Relaxed structures: Fm-3m KI(100) on P2/c ScTaO4(010)

1 cell of KI(100) on 1 of ScTaO4(010), with [01-1] along [100]; the film is strained by +3.3% and −3.4% in the plane and +0.2% along its normal. The learned potential PET-MAD placed the film on the substrate, for up to three pairs of terminations. DFT then relaxed up to 6 Å on each side of the interface, with the rest of the substrate held and the rest of the film rigid, and the same atoms of each slab alone.

The interface (6 I, 6 K, 32 O, 8 Sc and 8 Ta atoms), relaxed in r2SCAN+rVV10:
60
Lattice="4.8034 0 0 0.1299 5.1068 0 0 0 56" pbc="T T F"
O 3.561 0.28 7.261
O 1.292 2.287 7.26
Sc 4.893 3.837 7.87
Ta 2.425 1.281 8.348
O 3.543 2.829 8.88
O 1.44 4.843 8.884
O 3.469 0.292 10.034
O 1.389 2.269 10.031
Ta 2.499 3.831 10.492
Sc 0.033 1.276 11.251
O 3.742 3.024 11.648
O 1.253 4.637 11.649
O 3.681 0.482 12.926
O 1.187 2.072 12.926
Sc 0.097 3.83 13.281
Ta 2.434 1.277 14.106
O 3.522 2.881 14.514
O 1.476 4.779 14.514
O 3.458 0.328 15.711
O 1.411 2.226 15.711
Ta 2.499 3.83 16.12
Sc 0.032 1.277 16.944
O 3.746 3.035 17.3
O 1.252 4.625 17.3
O 3.681 0.482 18.601
O 1.187 2.072 18.601
Sc 0.097 3.83 18.956
Ta 2.434 1.277 19.781
O 3.522 2.881 20.19
O 1.476 4.779 20.19
O 3.458 0.328 21.387
O 1.411 2.226 21.387
Ta 2.499 3.83 21.795
Sc 0.032 1.277 22.62
O 3.746 3.035 22.975
O 1.252 4.625 22.975
O 3.68 0.479 24.273
O 1.187 2.074 24.273
Sc 0.097 3.83 24.633
Ta 2.434 1.276 25.439
O 3.515 2.872 25.843
O 1.482 4.787 25.843
O 3.498 0.322 27.073
O 1.369 2.228 27.075
Ta 2.499 3.829 27.488
Sc 4.835 1.274 28.216
O 3.624 2.908 28.646
O 1.374 4.75 28.646
K 2.486 3.82 31.049
I 4.821 1.265 31.304
K 4.82 1.244 34.745
I 2.484 3.798 34.671
I 4.818 1.239 38.206
K 2.481 3.792 38.206
K 4.818 1.239 41.721
I 2.481 3.792 41.721
I 4.824 1.247 45.209
K 2.491 3.802 45.235
K 4.824 1.249 48.68
I 2.484 3.804 48.744

The strained slab of Fm-3m KI(100) alone (6 I and 6 K atoms), relaxed in r2SCAN+rVV10:
12
Lattice="4.8034 0 0 0.1299 5.1068 0 0 0 30.72" pbc="T T F"
I 4.821 1.243 6.58
K 2.486 3.795 6.644
K 4.821 1.237 10.089
I 2.482 3.791 10.115
I 4.817 1.232 13.602
K 2.481 3.785 13.602
K 4.817 1.232 17.117
I 2.481 3.785 17.117
I 4.823 1.24 20.605
K 2.49 3.795 20.63
K 4.823 1.241 24.076
I 2.484 3.796 24.14
